Relaxed structures: AgBi3O6

In AgBi3O6, a fraction x of the Bi atoms was replaced by P. Every composition used one cell of 10 atoms with 3 of these sites, and the atoms and the lattice relaxed.

AgBi3O6 (P2/m), relaxed in PBEsol+D3(BJ) (VASP):
{"group": "P2/m", "cell": {"a": 3.873, "b": 5.637, "c": 6.814, "beta": 103.09}, "sites": [["Ag", "1c", 0, 0, 0.5], ["Bi", "1a", 0, 0, 0], ["Bi", "2n", 0.3767, 0.5, 0.7292], ["O", "2j", 0.5, 0.264, 0], ["O", "4o", 0.1118, 0.2449, 0.3142]]}

AgBi2PO6 (P2/m), unstable to distortion according to a learned potential, relaxed in PBEsol (our DFT code):
{"group": "P2/m", "cell": {"a": 3.861, "b": 5.407, "c": 6.726, "beta": 95.04}, "sites": [["Ag", "1c", 0, 0, 0.5], ["Bi", "2n", 0.4438, 0.5, 0.744], ["O", "2j", 0.5, 0.2464, 0], ["O", "4o", 0.043, 0.2335, 0.2754], ["P", "1a", 0, 0, 0]]}

AgBi2PO6 (P2/m), unstable to distortion according to a learned potential, relaxed in r2SCAN (our DFT code):
{"group": "P2/m", "cell": {"a": 3.922, "b": 5.427, "c": 6.696, "beta": 96.69}, "sites": [["Ag", "1c", 0, 0, 0.5], ["Bi", "2n", 0.4238, 0.5, 0.7436], ["O", "2j", 0.5, 0.2497, 0], ["O", "4o", 0.053, 0.2351, 0.2763], ["P", "1a", 0, 0, 0]]}

AgBi2PO6 (P2/m), unstable to distortion according to a learned potential, relaxed in PBEsol+D3(BJ) (VASP):
{"group": "P2/m", "cell": {"a": 3.831, "b": 5.395, "c": 6.61, "beta": 98.75}, "sites": [["Ag", "1c", 0, 0, 0.5], ["Bi", "2n", 0.4102, 0.5, 0.7371], ["O", "2j", 0.5, 0.2442, 0], ["O", "4o", 0.0776, 0.2337, 0.2807], ["P", "1a", 0, 0, 0]]}

AgBi2PO6 (P2/m), unstable to distortion according to a learned potential, relaxed in LDA (CP2K):
{"group": "P2/m", "cell": {"a": 3.835, "b": 5.386, "c": 6.707, "beta": 94.81}, "sites": [["Ag", "1c", 0, 0, 0.5], ["Bi", "2n", 0.4449, 0.5, 0.7425], ["O", "2j", 0.5, 0.2447, 0], ["O", "4o", 0.042, 0.2325, 0.2734], ["P", "1a", 0, 0, 0]]}
